Relaxed point defects in Zn2As2O7 (C2/c)

Each is one defect in a periodic cell, named by the atoms that it adds and removes. Nearby atoms may have rearranged, and its site needn't be the most stable one. Unless it was free, the lattice is the bulk crystal's, which may come from another functional.

One interstitial H atom (As16HO56Zn16, charge +1), loosely relaxed in r2SCAN:
89
Lattice="3.7369 0 -9.2945 7.0608 -8.3882 -0.2015 -7.0608 -8.3882 0.2015" pbc="T T T"
Zn 5.797 -8.907 -9.223
Zn 2.309 -13.13 -9.105
Zn 2.241 -4.721 -9.125
Zn -1.248 -8.966 -8.938
O 4.501 -7.651 -8.459
O 4.166 -13.254 -8.258
O 1.118 -11.81 -8.331
O 7.658 -9.057 -8.345
O 4.116 -4.917 -8.258
O 1.064 -3.407 -8.302
O 0.633 -9.079 -8.232
O -2.373 -7.575 -8.242
O 5.235 -10.558 -8.092
O 1.734 -14.804 -7.984
O 1.638 -6.362 -8.009
O -1.871 -10.595 -7.882
As 4.734 -14.626 -7.459
As 8.214 -10.44 -7.546
As 4.675 -6.31 -7.478
As 1.196 -10.445 -7.387
O 6.336 -5.88 -7.151
O 2.815 -9.905 -7.017
O 2.781 -1.568 -6.892
O -0.728 -5.725 -6.783
As 4.437 -10.424 -6.611
As 0.916 -14.698 -6.51
As 0.914 -6.251 -6.484
As -2.637 -10.473 -6.384
O 7.409 -10.576 -6.066
O 3.892 -14.771 -5.998
O 3.897 -6.422 -5.985
O 0.398 -10.569 -5.906
O 5.002 -9.048 -5.809
O 1.435 -13.295 -5.716
O 8.101 -7.64 -5.711
O 1.491 -4.891 -5.665
O 4.51 -11.775 -5.646
O -2.055 -9.097 -5.591
O 1.03 -7.646 -5.589
O 4.573 -3.444 -5.644
Zn 3.302 -13.091 -4.912
Zn 6.835 -8.913 -4.947
Zn 3.374 -4.754 -4.874
Zn -0.164 -8.925 -4.745
Zn 3.905 -7.851 -4.562
Zn 0.368 -12.045 -4.518
Zn 0.376 -3.624 -4.476
Zn -3.072 -7.809 -4.433
O 2.712 -9.172 -3.79
O -0.858 -13.331 -3.713
O 5.782 -7.68 -3.698
O 2.303 -3.365 -3.747
O 2.238 -11.911 -3.593
O -1.243 -7.641 -3.564
O -0.781 -4.903 -3.602
O 3.357 -6.179 -3.46
O -0.208 -10.412 -3.392
O -3.72 -6.141 -3.282
O -0.142 -1.957 -3.32
O -3.967 -9.044 -3.123
As 6.306 -6.273 -2.927
As 2.828 -10.52 -2.823
As -0.681 -6.3 -2.708
As 2.945 -2.236 -2.703
O 4.471 -11.005 -2.46
O 0.911 -15.084 -2.327
O 0.944 -6.835 -2.35
O -2.534 -11.245 -2.176
As 2.533 -14.571 -2.009
H -3.936 -8.343 -2.016
As 2.566 -6.302 -1.971
As -0.922 -10.593 -1.875
As -0.964 -2.111 -1.849
O 5.54 -6.158 -1.428
O 2.06 -10.366 -1.325
O 2.115 -2.046 -1.254
O -1.469 -6.217 -1.21
O -0.295 -11.939 -1.076
O 6.201 -9.149 -1.084
O -3.955 -7.678 -1.101
O 3.133 -7.654 -1.131
O 2.634 -4.893 -1.095
O -0.897 -9.207 -0.967
O -0.404 -3.483 -1.032
O 2.747 -13.342 -0.925
Zn 5.003 -7.84 -0.31
Zn 1.527 -12.006 -0.168
Zn 1.439 -3.682 -0.16
Zn -1.888 -7.847 -0.022

One interstitial H atom (As16HO56Zn16, charge -1), loosely relaxed in r2SCAN:
89
Lattice="3.7369 0 -9.2945 7.0608 -8.3882 -0.2015 -7.0608 -8.3882 0.2015" pbc="T T T"
Zn 2.119 -4.695 -9.166
Zn 2.367 -13.126 -9.095
Zn 5.99 -8.952 -9.087
Zn -1.33 -8.943 -8.955
O 0.271 -4.122 -8.827
O 7.841 -9.212 -8.379
O 1.075 -11.863 -8.266
O 4.745 -7.614 -8.348
O 4.042 -4.894 -8.287
O 4.235 -13.289 -8.211
O 5.191 -10.563 -8.115
O 0.557 -9.122 -8.136
O -2.548 -7.672 -8.113
H -0.007 -4.693 -8.094
O 1.706 -14.723 -7.963
O 1.796 -6.475 -7.934
O -1.948 -10.551 -7.835
As 4.709 -6.213 -7.462
As 1.153 -10.495 -7.328
As 1.446 -2.209 -7.322
As -2.34 -6.295 -7.207
O 6.322 -5.581 -7.146
O 2.784 -9.98 -6.98
O -0.638 -5.925 -6.888
As 4.425 -10.484 -6.624
As 0.851 -14.572 -6.509
O 2.879 -1.277 -6.524
As 1.019 -6.349 -6.443
As -2.598 -10.341 -6.276
O 7.448 -10.57 -6.111
O 3.987 -14.764 -5.893
O 3.967 -6.332 -5.944
O 0.417 -10.629 -5.814
O 4.919 -9.118 -5.767
O 7.878 -7.567 -5.808
O 4.566 -11.858 -5.692
O 1.509 -4.907 -5.71
O 1.492 -13.269 -5.646
O 4.607 -3.36 -5.58
O -1.828 -9.028 -5.528
O 1.182 -7.672 -5.46
Zn 6.795 -8.966 -5.021
Zn 3.358 -13.119 -4.813
Zn 3.4 -4.675 -4.819
Zn -0.015 -8.971 -4.629
Zn 3.847 -7.811 -4.591
Zn 0.42 -3.582 -4.525
Zn 0.418 -12.084 -4.36
Zn -2.964 -7.848 -4.339
O -0.725 -13.492 -3.663
O 2.347 -11.751 -3.703
O 2.628 -9.018 -3.693
O 5.642 -7.78 -3.704
O 2.293 -3.401 -3.66
O -0.671 -4.895 -3.576
O -1.113 -7.624 -3.529
O 3.345 -6.123 -3.406
O -0.176 -10.441 -3.268
O -4.075 -9.043 -3.283
O -0.123 -1.968 -3.328
O -3.687 -6.223 -3.216
As 6.403 -6.482 -2.927
As 2.837 -10.41 -2.808
O 0.908 -15.706 -2.678
As -0.615 -6.278 -2.652
As -4.165 -10.516 -2.529
O 4.487 -10.866 -2.446
O -2.575 -11.146 -2.151
O 0.98 -6.808 -2.181
As 2.325 -14.84 -2.109
As 2.622 -6.283 -1.886
As -0.982 -10.507 -1.778
As -0.923 -2.052 -1.847
O 1.579 -13.452 -1.614
O 2.069 -10.326 -1.313
O 2.067 -2.014 -1.26
O -1.295 -14.645 -1.173
O -1.494 -6.174 -1.216
O 6.325 -9.085 -1.109
O 3.237 -7.628 -1.068
O -0.994 -9.049 -0.992
O 2.664 -4.886 -0.985
O -0.467 -3.428 -0.967
O -0.378 -11.76 -0.852
O -4.068 -7.473 -0.732
Zn 1.654 -12.053 -0.231
Zn 5.112 -7.866 -0.18
Zn -2.163 -7.813 -0.101
Zn 1.421 -3.641 -0.125

One interstitial H atom (As16HO56Zn16, atomic moments summing to 0.8 μB), loosely relaxed in r2SCAN:
89
Lattice="3.7369 0 -9.2945 7.0608 -8.3882 -0.2015 -7.0608 -8.3882 0.2015" pbc="T T T"
Zn 5.875 -8.922 -9.218
Zn 2.178 -13.096 -9.131
Zn 2.324 -4.717 -9.074
H 3.225 -9.505 -8.975
Zn -1.312 -8.94 -9.025
O 7.702 -9.075 -8.369
O 4.057 -13.274 -8.257
O 0.916 -11.854 -8.287
O 4.772 -7.605 -8.314
O 4.17 -4.895 -8.259
O 1.124 -3.417 -8.297
O 0.575 -9.104 -8.166
O -2.526 -7.632 -8.222
O 5.274 -10.601 -8.087
O 1.638 -14.758 -7.985
O 1.705 -6.388 -7.962
O -1.842 -10.58 -7.859
As 4.65 -14.655 -7.477
As 8.246 -10.447 -7.548
As 1.113 -10.488 -7.358
As 4.748 -6.23 -7.398
O 2.837 -10.08 -7.234
O -0.758 -5.774 -6.989
O 6.336 -5.661 -6.946
O 2.802 -1.527 -6.943
As 4.449 -10.485 -6.615
As 0.905 -14.618 -6.469
As 0.848 -6.264 -6.509
As -2.639 -10.456 -6.372
O 7.421 -10.568 -6.077
O 3.935 -14.812 -5.951
O 3.887 -6.38 -5.951
O 0.47 -10.58 -5.807
O 4.947 -9.102 -5.79
O 1.524 -13.265 -5.669
O 8.044 -7.607 -5.741
O 1.39 -4.887 -5.705
O 4.468 -3.451 -5.659
O 4.546 -11.829 -5.644
O -2.035 -9.109 -5.546
O 0.928 -7.614 -5.542
Zn 6.846 -8.918 -4.954
Zn 3.378 -13.156 -4.823
Zn 3.246 -4.726 -4.84
Zn -0.178 -8.958 -4.669
Zn 3.896 -7.831 -4.557
Zn 0.271 -3.649 -4.489
Zn 0.454 -12.039 -4.395
Zn -3.138 -7.885 -4.324
O 2.726 -9.175 -3.775
O 5.754 -7.695 -3.719
O -0.878 -5.021 -3.719
O -0.736 -13.365 -3.639
O 2.313 -11.901 -3.591
O -4.315 -9.239 -3.56
O 2.085 -3.563 -3.618
O 3.317 -6.179 -3.451
O -1.283 -7.752 -3.388
O -0.22 -1.979 -3.356
O -0.136 -10.398 -3.284
O -3.727 -6.225 -3.233
As 6.364 -6.343 -2.906
As 2.845 -10.512 -2.79
As 2.794 -2.24 -2.839
As -0.724 -6.315 -2.685
O 0.921 -15.305 -2.352
O -2.692 -11.339 -2.424
O 4.474 -11.001 -2.385
O 0.912 -6.783 -2.282
As -1.147 -10.447 -1.881
As 2.567 -6.317 -1.945
As -4.54 -6.337 -1.754
As -0.949 -2.117 -1.839
O 5.597 -6.189 -1.409
O 2.064 -10.38 -1.302
O 2.08 -2.022 -1.313
O 3.169 -7.702 -1.185
O -1.521 -6.133 -1.206
O 6.235 -9.15 -1.085
O -0.355 -3.497 -1.06
O 2.543 -13.355 -1.023
O -0.518 -11.759 -0.966
O 2.696 -4.982 -0.964
O -3.942 -7.685 -0.92
O -0.619 -9.015 -0.526
Zn 5.041 -7.828 -0.28
Zn 1.357 -12.013 -0.241
Zn 1.519 -3.644 -0.173
Zn -2.112 -7.768 -0.081
